Relaxed surfaces of Zn2Ga2O5 (P63/mmc)

Miller indices refer to the conventional cell with roughly a = 3.2 Å, c = 22.4 Å. A slab's termination, or an adsorbate's site, needn't be the most stable one. Unless it was free, the lattice is the bulk crystal's, which may come from another functional.

A (10-16) slab (20 Ga, 50 O and 20 Zn atoms), relaxed in r2SCAN with the first 42 atoms held:
90
Lattice="3.1773 0 0 0 27.8348 0 0 0 27.0742" pbc="T T F"
O 0 11.921 11.243
O 1.589 25.838 11.243
Ga 1.589 7.389 11.322
Ga 0 21.306 11.322
O 0 2.857 11.401
O 1.589 16.774 11.401
O 0 6.08 11.497
Zn 0 24.742 11.575
O 1.589 14.076 11.691
O 0 19.453 12.235
Zn 0 10.281 12.313
Ga 0 13.532 12.429
Ga 1.589 27.449 12.429
Zn 1.589 2.865 12.546
O 1.589 21.527 12.624
O 0 26.905 13.168
Zn 1.589 16.238 13.284
O 1.589 7.066 13.362
Ga 0 5.757 13.537
O 1.589 10.289 13.458
Ga 1.589 19.674 13.537
O 0 24.206 13.458
O 1.589 1.225 13.616
O 0 15.142 13.616
O 1.589 4.448 13.712
Zn 1.589 23.11 13.79
O 0 12.444 13.906
Zn 1.589 8.649 14.528
O 1.589 17.821 14.45
Ga 1.589 11.9 14.645
Ga 0 25.817 14.645
Zn 0 1.233 14.761
O 0 19.895 14.839
O 1.589 25.273 15.383
Zn 0 14.606 15.5
O 0 5.434 15.578
O 0 8.657 15.674
O 1.589 22.574 15.674
Ga 1.589 4.125 15.752
O 1.589 13.51 15.831
Ga 0 18.042 15.752
O 0 27.428 15.831
O 0.499 4.967 7.186
Zn 2.099 5.891 7.982
Ga 1.088 3.423 8.137
O 2.739 2.378 8.438
O 1.535 24.403 8.416
O 3.122 27.322 8.943
O 1.796 7.574 9.137
O 1.543 10.101 9.096
Zn 1.589 19.419 9.064
Zn 1.532 26.226 9.09
O 0 18.517 9.181
Ga 3.174 8.937 9.276
O 0 15.046 9.425
O 1.594 4.631 9.466
Ga 1.596 23.077 9.498
Ga 3.039 1.043 9.927
O 1.592 21.147 9.961
Zn 1.588 11.628 10.22
Ga 1.588 15.283 10.209
Zn 3.164 4.473 10.515
O 0.001 23.066 10.611
O 1.478 0.744 10.914
Zn 0 17.873 11.017
O 0.047 8.664 11.179
O 0.047 2.85 15.896
Zn 0 21.476 16.057
O 1.478 10.77 16.16
O 0.001 16.283 16.463
Zn 3.164 7.041 16.559
Ga 1.588 24.065 16.865
Zn 1.588 27.72 16.854
Ga 3.039 10.47 17.147
O 1.592 18.201 17.113
O 1.594 6.883 17.608
Ga 1.596 16.272 17.576
O 0 24.302 17.649
Ga 3.174 2.577 17.798
O 1.796 3.94 17.938
O 0 20.832 17.893
O 1.543 1.413 17.979
Zn 1.532 13.122 17.984
Zn 1.589 19.93 18.01
O 3.122 12.027 18.131
O 2.739 9.136 18.637
O 1.535 14.946 18.658
Ga 1.088 8.091 18.937
Zn 2.099 5.623 19.092
O 0.499 6.547 19.888
